Relaxed crystal structures

Sc2TeS2 (Immm), relaxed in r2SCAN+rVV10:
{"group": "Immm", "cell": {"a": 3.9, "b": 5.079, "c": 12.531}, "sites": [["Sc", "4i", 0, 0, 0.1707], ["Te", "2b", 0, 0.5, 0.5], ["S", "4j", 0.5, 0, 0.3044]]}

K3Na(SO4)2 (P-3m1), relaxed in r2SCAN+rVV10:
{"group": "P-3m1", "cell": {"a": 5.612, "c": 7.227}, "sites": [["K", "1a", 0, 0, 0], ["K", "2d", "1/3", "2/3", 0.3284], ["Na", "1b", 0, 0, 0.5], ["S", "2d", "1/3", "2/3", 0.7699], ["O", "2d", "1/3", "2/3", 0.9723], ["O", "6i", 0.1899, 0.8101, 0.697]]}

KSmS2 (R-3m), relaxed in r2SCAN+rVV10:
{"group": "R-3m", "cell": {"a": 4.11, "c": 21.831}, "sites": [["K", "3a", 0, 0, 0], ["Sm", "3b", 0, 0, 0.5], ["S", "6c", 0, 0, 0.2362]]}

CsPrS2 (P63/mmc), relaxed in r2SCAN+rVV10:
{"group": "P6_3/mmc", "cell": {"a": 4.24, "c": 16.103}, "sites": [["Cs", "2c", "1/3", "2/3", 0.25], ["Pr", "2a", 0, 0, 0], ["S", "4f", "1/3", "2/3", 0.5953]]}

Tm2S3 (Pnma), relaxed in r2SCAN+rVV10:
{"group": "Pnma", "cell": {"a": 10.431, "b": 3.782, "c": 10.31}, "sites": [["Tm", "4c", 0.0111, 0.25, 0.1869], ["Tm", "4c", 0.1922, 0.25, 0.5032], ["S", "4c", 0.1188, 0.25, 0.9442], ["S", "4c", 0.2734, 0.25, 0.1951], ["S", "4c", 0.4539, 0.25, 0.8732]]}
